Relaxed structures: P42/mnm TiO2(100) on Pca21 Bi2MoO6(110)

7 cells of TiO2(100) on 1 of Bi2MoO6(110), with [01-1] along [001]; the film is strained by +0.6% and −2.1% in the plane and +0.7% along its normal. The learned potential PET-MAD placed the film on the substrate, for up to three pairs of terminations. DFT then relaxed up to 6 Å on each side of the interface, with the rest of the substrate held and the rest of the film rigid, and the same atoms of each slab alone.

The strained slab of P42/mnm TiO2(100) alone (112 O and 56 Ti atoms), relaxed in r2SCAN+rVV10:
168
Lattice="5.4732 0 0 0 17.0845 0 0 0 32" pbc="T T F"
O 3.365 0.67 6.956
O 1.801 3.11 6.956
O 0.237 5.551 6.956
O 4.147 7.991 6.956
O 2.583 10.432 6.956
O 1.02 12.873 6.956
O 4.928 15.313 6.956
Ti 3.002 2.163 7.954
Ti 1.438 4.604 7.954
Ti 5.348 7.045 7.954
Ti 3.784 9.485 7.954
Ti 2.22 11.926 7.954
Ti 0.656 14.366 7.954
Ti 4.566 16.807 7.954
O 4.794 1.572 8.743
O 3.23 4.013 8.742
O 1.666 6.453 8.742
O 0.102 8.894 8.742
O 4.012 11.334 8.742
O 2.448 13.775 8.743
O 0.885 16.216 8.742
O 1.968 1.523 9.335
O 0.405 3.963 9.336
O 4.314 6.404 9.336
O 2.75 8.845 9.335
O 1.187 11.285 9.335
O 5.096 13.726 9.336
O 3.532 16.166 9.336
Ti 0.307 2.191 10.201
Ti 4.218 4.632 10.199
Ti 2.653 7.073 10.201
Ti 1.09 9.514 10.2
Ti 4.999 11.954 10.199
Ti 3.435 14.395 10.201
Ti 1.872 16.836 10.199
O 0.382 0.517 11.111
O 4.292 2.959 11.111
O 2.728 5.399 11.111
O 1.164 7.84 11.111
O 5.074 10.28 11.111
O 3.51 12.721 11.111
O 1.946 15.162 11.111
O 3.122 0.519 11.622
O 1.558 2.959 11.622
O 5.467 5.4 11.622
O 3.903 7.84 11.622
O 2.34 10.281 11.622
O 0.776 12.722 11.622
O 4.685 15.162 11.622
Ti 3.065 2.205 12.534
Ti 1.502 4.646 12.534
Ti 5.411 7.087 12.534
Ti 3.847 9.527 12.534
Ti 2.284 11.968 12.534
Ti 0.72 14.409 12.534
Ti 4.629 16.849 12.534
O 4.599 1.455 13.456
O 3.035 3.895 13.456
O 1.472 6.336 13.456
O 5.381 8.777 13.456
O 3.817 11.217 13.456
O 2.254 13.658 13.456
O 0.69 16.099 13.456
O 1.859 1.45 13.92
O 0.295 3.89 13.92
O 4.205 6.331 13.92
O 2.641 8.772 13.92
O 1.077 11.213 13.92
O 4.987 13.653 13.92
O 3.423 16.094 13.92
Ti 0.33 2.203 14.844
Ti 4.239 4.644 14.844
Ti 2.676 7.085 14.844
Ti 1.112 9.525 14.844
Ti 5.021 11.966 14.844
Ti 3.458 14.407 14.844
Ti 1.894 16.847 14.844
O 0.362 0.51 15.767
O 4.272 2.951 15.767
O 2.708 5.392 15.767
O 1.144 7.832 15.767
O 5.054 10.273 15.767
O 3.49 12.713 15.767
O 1.926 15.154 15.767
O 3.101 0.514 16.23
O 1.537 2.954 16.23
O 5.447 5.395 16.23
O 3.883 7.836 16.23
O 2.319 10.276 16.23
O 0.756 12.717 16.23
O 4.665 15.158 16.23
Ti 3.065 2.205 17.155
Ti 1.502 4.646 17.155
Ti 5.411 7.087 17.155
Ti 3.847 9.527 17.155
Ti 2.284 11.968 17.155
Ti 0.72 14.409 17.155
Ti 4.629 16.849 17.155
O 4.599 1.455 18.077
O 3.035 3.895 18.077
O 1.472 6.336 18.077
O 5.381 8.777 18.077
O 3.817 11.217 18.077
O 2.254 13.658 18.077
O 0.69 16.099 18.077
O 1.859 1.45 18.541
O 0.295 3.89 18.541
O 4.205 6.331 18.541
O 2.641 8.772 18.541
O 1.077 11.213 18.541
O 4.987 13.653 18.541
O 3.423 16.094 18.541
Ti 0.33 2.203 19.465
Ti 4.239 4.644 19.465
Ti 2.676 7.085 19.465
Ti 1.112 9.525 19.465
Ti 5.021 11.966 19.465
Ti 3.458 14.407 19.465
Ti 1.894 16.847 19.465
O 0.396 0.523 20.383
O 4.306 2.963 20.383
O 2.742 5.404 20.383
O 1.178 7.845 20.383
O 5.087 10.285 20.383
O 3.524 12.726 20.383
O 1.96 15.166 20.383
O 3.13 0.522 20.884
O 1.566 2.963 20.884
O 0.002 5.403 20.884
O 3.912 7.844 20.884
O 2.348 10.285 20.884
O 0.784 12.725 20.884
O 4.694 15.166 20.884
Ti 3.039 2.191 21.798
Ti 1.475 4.631 21.798
Ti 5.385 7.072 21.798
Ti 3.821 9.512 21.798
Ti 2.257 11.953 21.798
Ti 0.694 14.394 21.798
Ti 4.603 16.834 21.798
O 4.701 1.518 22.672
O 3.137 3.959 22.672
O 1.574 6.4 22.672
O 0.01 8.84 22.672
O 3.919 11.281 22.672
O 2.356 13.722 22.672
O 0.792 16.162 22.672
O 2.064 1.571 23.259
O 0.501 4.012 23.259
O 4.41 6.452 23.259
O 2.846 8.893 23.259
O 1.282 11.334 23.259
O 5.192 13.774 23.259
O 3.628 16.215 23.259
Ti 0.262 2.164 24.042
Ti 4.172 4.605 24.042
Ti 2.608 7.046 24.042
Ti 1.044 9.486 24.042
Ti 4.953 11.927 24.042
Ti 3.39 14.367 24.042
Ti 1.826 16.808 24.042
O 0.629 0.67 25.043
O 4.538 3.111 25.043
O 2.975 5.551 25.043
O 1.411 7.992 25.043
O 5.32 10.433 25.043
O 3.756 12.873 25.043
O 2.193 15.314 25.043

The interface (32 Bi, 16 Mo, 208 O and 56 Ti atoms), relaxed in r2SCAN+rVV10:
312
Lattice="5.4732 0 0 0 17.0845 0 0 0 53.76" pbc="T T F"
O 0.697 9.064 6.829
O 3.95 1.252 7.17
O 3.897 10.589 7.337
Bi 2.597 7.65 7.42
Bi 2.861 15.904 7.489
O 0.594 2.971 7.64
O 0.784 16.944 7.877
Mo 5.38 1.454 8.138
O 1.363 6.086 8.065
Mo 5.331 9.983 8.094
O 4.263 14.313 8.128
O 1.613 14.321 8.219
O 3.959 6.139 8.288
Bi 2.696 4.416 8.8
O 0.618 11.402 8.89
Bi 2.899 12.709 8.996
O 1.978 8.911 9.087
O 4.657 8.853 9.338
O 3.302 16.394 9.53
O 1.846 1.679 9.558
Bi 0.114 15.009 9.666
O 4.658 1.554 9.804
Bi 5.405 6.489 9.885
O 4.232 4.694 10.612
O 1.545 4.79 10.584
Mo 2.803 0.761 10.675
O 3.235 7.248 10.729
Mo 2.844 9.025 10.707
O 4.356 13.387 10.668
O 3.429 10.749 10.779
O 1.617 13.361 10.754
Bi 0.113 11.794 11.516
O 1.579 17.007 11.636
Bi 5.464 3.138 11.69
O 3.255 2.133 11.795
O 1.462 9.11 11.795
O 4.285 16.804 12.155
Bi 2.745 5.552 12.315
O 0.512 6.678 12.401
O 4.203 8.818 12.427
Bi 2.813 14.094 12.513
O 0.602 14.977 13.031
O 1.545 3.982 13.273
O 1.613 12.45 13.343
O 4.35 12.475 13.268
O 4.282 3.95 13.369
Mo 0.102 8.211 13.363
Mo 0.102 16.736 13.357
O 0.512 1.454 13.524
Bi 2.755 2.344 14.097
O 0.602 9.807 14.171
O 2.032 7.604 14.3
Bi 2.813 10.823 14.296
O 2.032 16.649 14.47
O 4.769 7.452 14.752
Bi 0.076 13.278 14.926
O 4.769 16.496 14.922
Bi 0.018 4.673 15.125
O 3.339 14.294 15.051
O 3.249 5.562 15.699
O 4.282 3.034 15.949
O 1.545 3.067 15.853
Mo 2.839 7.365 15.865
O 4.35 11.651 15.879
Mo 2.839 15.89 15.859
O 1.613 11.626 15.954
O 3.339 9.124 16.192
Bi 0.076 10.007 16.709
O 3.249 0.339 16.821
O 1.467 15.283 16.795
Bi 0.018 1.394 16.905
O 1.467 7.279 16.977
O 4.203 15.068 17.431
Bi 2.755 3.869 17.503
O 0.512 4.924 17.587
O 4.203 7.063 17.613
Bi 2.813 12.34 17.699
O 0.602 13.223 18.216
O 1.545 2.228 18.459
Mo 0.102 6.457 18.548
O 1.613 10.696 18.529
O 4.35 10.721 18.454
Mo 0.102 14.982 18.543
O 4.282 2.196 18.555
O 0.512 16.785 18.709
Bi 2.755 0.59 19.283
O 0.602 8.053 19.357
O 2.032 5.85 19.486
Bi 2.813 9.069 19.482
O 2.032 14.895 19.656
O 4.769 5.697 19.938
Bi 0.076 11.524 20.112
O 4.769 14.742 20.108
O 3.339 12.54 20.237
Bi 0.018 2.919 20.311
O 3.249 3.808 20.884
O 1.545 1.313 21.039
Mo 2.839 14.135 21.045
O 4.282 1.28 21.135
Mo 2.839 5.611 21.051
O 1.613 9.872 21.14
O 4.35 9.897 21.065
O 3.339 7.37 21.377
Bi 0.044 8.235 21.873
O 1.469 13.484 21.955
O 3.283 15.619 22.032
Bi 0.06 16.836 22.123
O 1.532 5.537 22.233
O 0.514 3.126 22.622
O 4.209 13.152 22.591
Bi 2.733 2.148 22.721
O 4.282 5.329 22.766
Bi 2.863 10.549 22.878
O 4.393 9.009 23.644
O 1.55 0.555 23.726
Mo 0.033 4.495 23.739
O 1.633 8.963 23.781
O 0.849 11.709 23.823
Mo 0.043 13.314 23.754
O 0.619 15.022 23.811
O 4.319 0.517 23.853
Bi 2.784 15.946 24.542
O 1.843 3.668 24.672
Bi 2.81 7.262 24.735
O 4.541 3.587 24.849
O 0.545 5.948 24.846
O 4.631 13.396 25.304
Bi 0.19 9.585 25.405
O 3.33 11.009 25.393
Bi 5.403 1.022 25.683
O 1.993 13.604 25.8
O 4.294 8.021 26.141
O 1.406 16.461 26.139
Mo 2.53 3.726 26.341
O 1.486 7.96 26.273
O 4.266 16.365 26.336
O 3.335 5.374 26.441
O 3.244 2.136 26.588
Mo 2.852 12.233 26.565
Bi 0.047 6.444 26.918
Bi 0.227 14.911 26.956
O 1.059 3.832 27.285
O 1.622 11.414 27.446
O 4.205 12.785 27.773
O 5.016 1.349 28.82
O 3.447 3.847 28.801
O 1.837 6.254 28.906
O 0.242 8.572 28.91
O 1.012 15.986 28.923
O 2.234 13.557 29.035
O 3.871 10.759 29.114
Ti 3.801 12.577 29.607
Ti 4.631 2.858 29.799
Ti 0.694 0.433 29.918
Ti 3.042 5.299 29.895
Ti 5.334 10.125 29.87
Ti 1.505 7.754 29.966
Ti 2.264 15.035 30.012
O 0.056 12.015 30.528
O 4.83 4.693 30.641
O 4.04 14.423 30.554
O 2.462 16.953 30.649
O 0.897 2.265 30.658
O 3.3 7.115 30.667
O 1.712 9.547 30.675
O 3.572 2.223 31.195
O 2.002 4.641 31.248
O 2.723 11.973 31.239
O 5.108 16.835 31.247
O 0.452 7.079 31.3
O 4.395 9.501 31.349
O 1.188 14.428 31.355
Ti 1.107 12.584 32.028
Ti 3.485 0.461 32.098
Ti 1.909 2.878 32.121
Ti 0.324 5.313 32.119
Ti 2.714 10.248 32.083
Ti 4.984 15.028 32.141
Ti 4.222 7.766 32.179
O 1.974 1.2 33.014
O 0.409 3.626 33.02
O 4.311 6.049 33.036
O 2.725 8.511 33.029
O 1.153 10.95 32.991
O 5.039 13.366 32.984
O 3.487 15.836 32.986
O 4.702 1.195 33.525
O 3.142 3.626 33.529
O 1.575 6.061 33.542
O 5.467 8.496 33.57
O 3.905 10.948 33.552
O 2.329 13.389 33.551
O 0.75 15.832 33.551
Ti 0.736 0.439 34.446
Ti 4.645 2.879 34.446
Ti 3.082 5.32 34.446
Ti 1.518 7.761 34.446
Ti 5.427 10.201 34.446
Ti 3.864 12.642 34.446
Ti 2.3 15.082 34.446
O 0.706 2.129 35.367
O 4.615 4.569 35.367
O 3.052 7.01 35.367
O 1.488 9.451 35.367
O 5.397 11.891 35.367
O 3.834 14.332 35.367
O 2.27 16.773 35.367
O 3.439 2.124 35.831
O 1.875 4.564 35.831
O 0.312 7.005 35.831
O 4.221 9.446 35.831
O 2.657 11.886 35.831
O 1.094 14.327 35.831
O 5.003 16.768 35.831
Ti 3.474 0.437 36.755
Ti 1.91 2.877 36.755
Ti 0.346 5.318 36.755
Ti 4.256 7.759 36.755
Ti 2.692 10.199 36.755
Ti 1.128 12.64 36.755
Ti 5.038 15.081 36.755
O 1.942 1.184 37.678
O 0.378 3.625 37.678
O 4.288 6.066 37.678
O 2.724 8.506 37.678
O 1.16 10.947 37.678
O 5.07 13.387 37.678
O 3.506 15.828 37.678
O 4.681 1.188 38.142
O 3.117 3.628 38.142
O 1.554 6.069 38.142
O 5.463 8.509 38.142
O 3.899 10.95 38.142
O 2.336 13.391 38.142
O 0.772 15.831 38.142
Ti 0.736 0.439 39.066
Ti 4.645 2.879 39.066
Ti 3.082 5.32 39.066
Ti 1.518 7.761 39.066
Ti 5.427 10.201 39.066
Ti 3.864 12.642 39.066
Ti 2.3 15.082 39.066
O 0.706 2.129 39.988
O 4.615 4.569 39.988
O 3.052 7.01 39.988
O 1.488 9.451 39.988
O 5.397 11.891 39.988
O 3.834 14.332 39.988
O 2.27 16.773 39.988
O 3.439 2.124 40.452
O 1.875 4.564 40.452
O 0.312 7.005 40.452
O 4.221 9.446 40.452
O 2.657 11.886 40.452
O 1.094 14.327 40.452
O 5.003 16.768 40.452
Ti 3.474 0.437 41.376
Ti 1.91 2.877 41.376
Ti 0.346 5.318 41.376
Ti 4.256 7.759 41.376
Ti 2.692 10.199 41.376
Ti 1.128 12.64 41.376
Ti 5.038 15.081 41.376
O 1.976 1.196 42.294
O 0.412 3.637 42.294
O 4.322 6.078 42.294
O 2.758 8.518 42.294
O 1.194 10.959 42.294
O 5.104 13.4 42.294
O 3.54 15.84 42.294
O 4.71 1.196 42.795
O 3.146 3.637 42.795
O 1.582 6.077 42.795
O 0.019 8.518 42.795
O 3.928 10.959 42.795
O 2.364 13.399 42.795
O 0.8 15.84 42.795
Ti 0.71 0.424 43.709
Ti 4.619 2.865 43.709
Ti 3.055 5.305 43.709
Ti 1.492 7.746 43.709
Ti 5.401 10.187 43.709
Ti 3.837 12.627 43.709
Ti 2.274 15.068 43.709
O 0.808 2.192 44.584
O 4.718 4.633 44.584
O 3.154 7.074 44.584
O 1.59 9.514 44.584
O 0.026 11.955 44.584
O 3.936 14.396 44.584
O 2.372 16.836 44.584
O 3.644 2.245 45.17
O 2.081 4.686 45.17
O 0.517 7.126 45.17
O 4.426 9.567 45.17
O 2.862 12.007 45.17
O 1.299 14.448 45.17
O 5.208 16.889 45.17
Ti 3.406 0.397 45.953
Ti 1.842 2.838 45.953
Ti 0.279 5.279 45.953
Ti 4.188 7.719 45.953
Ti 2.624 10.16 45.953
Ti 1.06 12.601 45.953
Ti 4.97 15.041 45.953
O 2.209 1.344 46.954
O 0.645 3.785 46.954
O 4.555 6.225 46.954
O 2.991 8.666 46.954
O 1.427 11.107 46.954
O 5.337 13.547 46.954
O 3.773 15.988 46.954
